Relaxed crystal structures

Ge3C3Sb2 (P-3m1), relaxed in r2SCAN+rVV10:
{"group": "P-3m1", "cell": {"a": 4.205, "c": 23.303}, "sites": [["Ge", "2c", 0, 0, 0.2046], ["Ge", "2d", "1/3", "2/3", 0.3797], ["Ge", "2d", "1/3", "2/3", 0.4856], ["C", "6g", 0.3333, 0, 0], ["Sb", "2c", 0, 0, 0.3295], ["Sb", "2d", "1/3", "2/3", 0.8462]]}

Ge3C3Sb2 (P3m1), relaxed in r2SCAN+rVV10:
{"group": "P3m1", "cell": {"a": 4.199, "c": 22.397}, "sites": [["C", "6e", 0.3333, 0, 0], ["Sb", "1b", "1/3", "2/3", 0.1628], ["Ge", "1a", 0, 0, 0.2157], ["Ge", "1a", 0, 0, 0.3251], ["Ge", "1c", "2/3", "1/3", 0.3575], ["Ge", "1c", "2/3", "1/3", 0.4675], ["Ge", "1b", "1/3", "2/3", 0.4998], ["Ge", "1b", "1/3", "2/3", 0.6093], ["Sb", "1a", 0, 0, 0.6612], ["Sb", "1c", "2/3", "1/3", 0.7709], ["Sb", "1b", "1/3", "2/3", 0.8407]]}

Ge3C3Sb2 (P3), relaxed in r2SCAN+rVV10:
{"group": "P3", "cell": {"a": 4.205, "c": 105.747}, "sites": [["C", "3d", 0.3334, 0, 0], ["C", "3d", 0.6667, 0, 0], ["C", "3d", 0.3333, 0, 0.0315], ["C", "1a", 0, 0, 0.0315], ["C", "1b", "1/3", "2/3", 0.0315], ["C", "1c", "2/3", "1/3", 0.0315], ["C", "3d", 0.3333, 0, 0.063], ["C", "3d", 0.6667, 0, 0.063], ["C", "3d", 0.3333, 0, 0.0945], ["C", "1a", 0, 0, 0.0945], ["C", "1b", "1/3", "2/3", 0.0945], ["C", "1c", "2/3", "1/3", 0.0945], ["C", "3d", 0.3334, 0, 0.1261], ["C", "3d", 0.6667, 0, 0.1261], ["Sb", "1b", "1/3", "2/3", 0.1606], ["Ge", "1a", 0, 0, 0.1718], ["Ge", "1a", 0, 0, 0.195], ["Ge", "1c", "2/3", "1/3", 0.2019], ["Ge", "1c", "2/3", "1/3", 0.2252], ["Ge", "1b", "1/3", "2/3", 0.2323], ["Ge", "1b", "1/3", "2/3", 0.2556], ["Ge", "1a", 0, 0, 0.2627], ["Ge", "1a", 0, 0, 0.2859], ["Ge", "1c", "2/3", "1/3", 0.293], ["Ge", "1c", "2/3", "1/3", 0.3163], ["Ge", "1b", "1/3", "2/3", 0.3234], ["Ge", "1b", "1/3", "2/3", 0.3466], ["Ge", "1a", 0, 0, 0.3537], ["Ge", "1a", 0, 0, 0.377], ["Ge", "1c", "2/3", "1/3", 0.3841], ["Ge", "1c", "2/3", "1/3", 0.4073], ["Ge", "1b", "1/3", "2/3", 0.4144], ["Ge", "1b", "1/3", "2/3", 0.4377], ["Ge", "1a", 0, 0, 0.4447], ["Ge", "1a", 0, 0, 0.468], ["Ge", "1c", "2/3", "1/3", 0.4751], ["Ge", "1c", "2/3", "1/3", 0.4984], ["Ge", "1b", "1/3", "2/3", 0.5054], ["Ge", "1b", "1/3", "2/3", 0.5287], ["Ge", "1a", 0, 0, 0.5358], ["Ge", "1a", 0, 0, 0.559], ["Ge", "1c", "2/3", "1/3", 0.5661], ["Ge", "1c", "2/3", "1/3", 0.5893], ["Ge", "1b", "1/3", "2/3", 0.5963], ["Ge", "1b", "1/3", "2/3", 0.6195], ["Sb", "1a", 0, 0, 0.6305], ["Sb", "1c", "2/3", "1/3", 0.6539], ["Sb", "1b", "1/3", "2/3", 0.6686], ["Sb", "1a", 0, 0, 0.6912], ["Sb", "1c", "2/3", "1/3", 0.706], ["Sb", "1b", "1/3", "2/3", 0.7284], ["Sb", "1a", 0, 0, 0.7432], ["Sb", "1c", "2/3", "1/3", 0.7655], ["Sb", "1b", "1/3", "2/3", 0.7803], ["Sb", "1a", 0, 0, 0.8026], ["Sb", "1c", "2/3", "1/3", 0.8174], ["Sb", "1b", "1/3", "2/3", 0.8398], ["Sb", "1a", 0, 0, 0.8546], ["Sb", "1c", "2/3", "1/3", 0.8769], ["Sb", "1b", "1/3", "2/3", 0.8917], ["Sb", "1a", 0, 0, 0.9142], ["Sb", "1c", "2/3", "1/3", 0.9289], ["Sb", "1b", "1/3", "2/3", 0.9517], ["Sb", "1a", 0, 0, 0.9664]]}

Ge3C3Sb2 (P3m1), relaxed in r2SCAN+rVV10:
{"group": "P3m1", "cell": {"a": 3.292, "c": 13.879}, "sites": [["Sb", "1a", 0, 0, 0], ["C", "1b", "1/3", "2/3", 0.0749], ["Ge", "1b", "1/3", "2/3", 0.2156], ["C", "1c", "2/3", "1/3", 0.2615], ["Ge", "1c", "2/3", "1/3", 0.4047], ["C", "1a", 0, 0, 0.45], ["Ge", "1a", 0, 0, 0.5958], ["Sb", "1b", "1/3", "2/3", 0.7523]]}

GeSb (P-3m1), relaxed in r2SCAN+rVV10:
{"group": "P-3m1", "cell": {"a": 4.165, "c": 7.381}, "sites": [["Ge", "2c", 0, 0, 0.1658], ["Sb", "2d", "1/3", "2/3", 0.3256]]}

Ge3C3Sb2 (P-1), relaxed in r2SCAN+rVV10:
{"group": "P-1", "cell": {"a": 4.204, "b": 4.204, "c": 43.514, "alpha": 89.12, "beta": 88.19, "gamma": 60}, "sites": [["Ge", "2i", 0.0728, -0.0016, 0.279], ["Ge", "2i", 0.0915, -0.0019, 0.2223], ["Ge", "2i", 0.2177, 0.3357, 0.8507], ["Ge", "2i", 0.2363, 0.3354, 0.7944], ["Ge", "2i", 0.382, 0.3322, 0.3521], ["Ge", "2i", 0.4006, 0.3319, 0.2957], ["C", "2i", 0.1546, 0.6659, 0.0384], ["C", "2i", 0.1546, 0.3326, 0.0384], ["C", "2i", 0.1787, 0.6674, 0.9616], ["C", "2i", 0.1787, 0.0008, 0.9616], ["C", "2i", 0.4879, 0.6659, 0.0384], ["C", "2i", 0.4879, 0.9992, 0.0384], ["Sb", "2i", 0.0211, -0.0004, 0.436], ["Sb", "2i", 0.2934, 0.3343, 0.6211], ["Sb", "2i", 0.3426, 0.3331, 0.4717], ["Sb", "2i", 0.4579, 0.3308, 0.122]]}
